Relaxed structures: Pca21 HfO2(100) on I-4 ZnGa2S4(100)

2 cells of HfO2(100) on 1 of ZnGa2S4(100), with [001] along [010]; the film is strained by +4.8% and +3.1% in the plane and −2.4% along its normal. The learned potential PET-MAD placed the film on the substrate, for up to three pairs of terminations. DFT then relaxed up to 6 Å on each side of the interface, with the rest of the substrate held and the rest of the film rigid, and the same atoms of each slab alone.

The interface (14 Ga, 28 Hf, 56 O, 28 S and 7 Zn atoms), relaxed in r2SCAN+rVV10:
133
Lattice="5.2788 0 0 0 10.3367 0 0 0 50.4" pbc="T T F"
S 1.373 1.212 6.791
S 3.924 3.956 6.904
Ga 2.604 2.518 8.032
Zn 0.304 0.399 8.514
Ga 4.95 4.748 8.627
S 3.95 6.545 9.544
S 1.371 3.785 9.636
S 1.383 8.983 9.587
S 3.9 1.396 9.651
Ga 0.016 7.769 10.944
Ga 2.666 10.332 10.935
Zn 2.616 5.214 10.97
S 1.312 1.339 12.208
S 4.01 3.832 12.247
S 1.33 6.544 12.343
S 3.907 8.981 12.281
Zn 0 0 13.586
Ga 2.639 2.584 13.586
Ga 0 5.168 13.586
S 3.942 6.524 14.846
S 1.26 3.813 14.923
S 1.38 8.981 14.889
S 3.976 1.356 14.966
Ga 2.639 0 16.226
Zn 2.639 5.168 16.226
Ga 0 7.753 16.226
S 1.302 1.356 17.485
S 4.019 3.813 17.528
S 1.337 6.524 17.605
S 3.899 8.981 17.562
Zn 0 0 18.865
Ga 2.639 2.584 18.865
Ga 0 5.168 18.865
S 3.948 6.577 20.084
S 3.982 1.346 20.249
S 1.262 3.822 20.202
S 1.397 8.984 20.155
Zn 2.591 5.271 21.463
Ga 0.017 7.765 21.487
Ga 2.687 10.291 21.506
S 4.045 3.869 22.583
S 1.414 1.144 22.944
S 1.305 6.583 22.92
S 3.928 8.942 22.869
Ga 2.771 2.625 23.993
Ga 5.183 5.173 24.055
Zn 5.205 10.248 24.338
S 1.507 4.027 25.236
S 4.365 1.818 25.331
O 4.221 5.683 25.482
O 1.626 6.998 26.148
O 4.735 9.298 26.076
O 1.785 1.07 26.498
Hf 2.906 5.716 26.861
Hf 3.435 0.157 27.158
Hf 0.479 8.038 27.314
Hf 0.868 2.584 27.36
O 4.111 6.963 27.941
O 2.364 3.982 27.994
O 2.047 9.211 28.11
O 4.525 1.527 28.201
O 4.965 4.023 28.586
O 4.595 9.327 28.708
O 1.535 6.737 28.86
O 1.755 1.675 29.042
Hf 3.39 2.965 29.534
Hf 3.174 8.054 29.581
Hf 0.464 0.293 29.907
Hf 0.5 5.353 29.917
O 4.003 6.343 30.459
O 4.049 1.247 30.58
O 1.903 3.987 30.812
O 1.784 9.126 30.828
O 4.495 3.961 31.151
O 4.414 9.097 31.177
O 1.312 1.221 31.608
O 1.312 6.389 31.608
Hf 3.156 0.176 32.147
Hf 3.156 5.344 32.147
Hf 0.519 2.922 32.475
Hf 0.519 8.09 32.475
O 3.933 1.899 33.008
O 3.933 7.067 33.008
O 1.822 4.327 33.502
O 1.822 9.496 33.502
O 4.461 4.326 33.671
O 4.461 9.494 33.671
O 1.294 1.899 34.163
O 1.294 7.067 34.163
Hf 3.159 2.923 34.698
Hf 3.159 8.091 34.698
Hf 0.517 0.176 35.025
Hf 0.517 5.345 35.025
O 3.953 1.221 35.565
O 3.953 6.39 35.565
O 1.834 3.958 36.054
O 1.834 9.126 36.054
O 4.473 3.958 36.219
O 4.473 9.126 36.219
O 1.312 1.221 36.708
O 1.312 6.389 36.708
Hf 3.156 0.176 37.246
Hf 3.156 5.344 37.246
Hf 0.519 2.922 37.574
Hf 0.519 8.09 37.574
O 3.933 1.899 38.108
O 3.933 7.067 38.108
O 1.813 4.294 38.51
O 1.813 9.463 38.51
O 4.485 4.303 38.934
O 4.485 9.471 38.934
O 1.428 1.889 39.25
O 1.428 7.058 39.25
Hf 3.074 2.892 39.895
Hf 3.074 8.061 39.895
Hf 0.576 0.213 40.036
Hf 0.576 5.382 40.036
O 4.48 1.634 40.697
O 4.48 6.802 40.697
O 2.163 4.468 40.962
O 2.163 9.637 40.962
O 2.34 2.126 41.874
O 5.072 4.643 41.871
O 2.34 7.294 41.874
O 5.072 9.811 41.871
Hf 3.845 0.961 42.615
Hf 3.845 6.13 42.615
Hf 1.289 3.586 42.75
Hf 1.289 8.754 42.75
O 5.145 2.209 43.436
O 5.145 7.378 43.436
O 2.567 4.837 43.602
O 2.567 10.006 43.602

The strained slab of Pca21 HfO2(100) alone (28 Hf and 56 O atoms), relaxed in r2SCAN+rVV10:
84
Lattice="5.2788 0 0 0 10.3367 0 0 0 30.72" pbc="T T F"
O 5.221 3.44 6.622
O 5.221 8.609 6.623
O 2.523 0.906 6.806
O 2.523 6.075 6.806
Hf 3.953 4.683 7.477
Hf 3.953 9.851 7.477
Hf 1.227 2.15 7.613
Hf 1.227 7.318 7.613
O 5.005 0.977 8.351
O 2.448 3.639 8.361
O 5.005 6.145 8.351
O 2.448 8.807 8.361
O 4.811 3.813 9.264
O 4.811 8.981 9.264
O 1.849 1.49 9.534
O 1.85 6.658 9.534
Hf 3.218 2.906 10.193
Hf 3.219 8.075 10.193
Hf 0.442 0.229 10.319
Hf 0.442 5.398 10.319
O 4.08 1.234 10.974
O 4.08 6.402 10.974
O 1.853 4 11.292
O 1.853 9.168 11.292
O 4.458 3.997 11.713
O 4.458 9.165 11.713
O 1.313 1.241 12.107
O 1.313 6.41 12.107
Hf 3.157 0.197 12.645
Hf 3.157 5.365 12.645
Hf 0.521 2.943 12.973
Hf 0.521 8.111 12.973
O 3.934 1.919 13.507
O 3.934 7.088 13.507
O 1.823 4.348 14
O 1.823 9.517 14
O 4.462 4.347 14.169
O 4.462 9.515 14.169
O 1.295 1.919 14.661
O 1.295 7.088 14.661
Hf 3.16 2.944 15.196
Hf 3.16 8.112 15.196
Hf 0.518 0.197 15.523
Hf 0.518 5.365 15.523
O 3.954 1.242 16.063
O 3.954 6.41 16.063
O 1.835 3.979 16.552
O 1.835 9.147 16.552
O 4.474 3.978 16.717
O 4.474 9.147 16.717
O 1.313 1.241 17.206
O 1.313 6.41 17.206
Hf 3.157 0.197 17.745
Hf 3.157 5.365 17.745
Hf 0.521 2.943 18.073
Hf 0.521 8.111 18.073
O 3.934 1.919 18.606
O 3.934 7.088 18.606
O 1.815 4.315 19.008
O 1.815 9.483 19.008
O 4.486 4.323 19.432
O 4.486 9.492 19.432
O 1.429 1.91 19.748
O 1.429 7.078 19.748
Hf 3.075 2.913 20.394
Hf 3.075 8.082 20.394
Hf 0.577 0.234 20.535
Hf 0.577 5.403 20.535
O 4.481 1.655 21.195
O 4.481 6.823 21.195
O 2.164 4.489 21.461
O 2.164 9.658 21.461
O 2.341 2.147 22.373
O 5.073 4.663 22.369
O 2.341 7.315 22.373
O 5.073 9.832 22.369
Hf 3.846 0.982 23.114
Hf 3.846 6.15 23.114
Hf 1.29 3.607 23.248
Hf 1.29 8.775 23.248
O 5.146 2.23 23.935
O 5.146 7.398 23.935
O 2.568 4.858 24.1
O 2.568 10.026 24.1
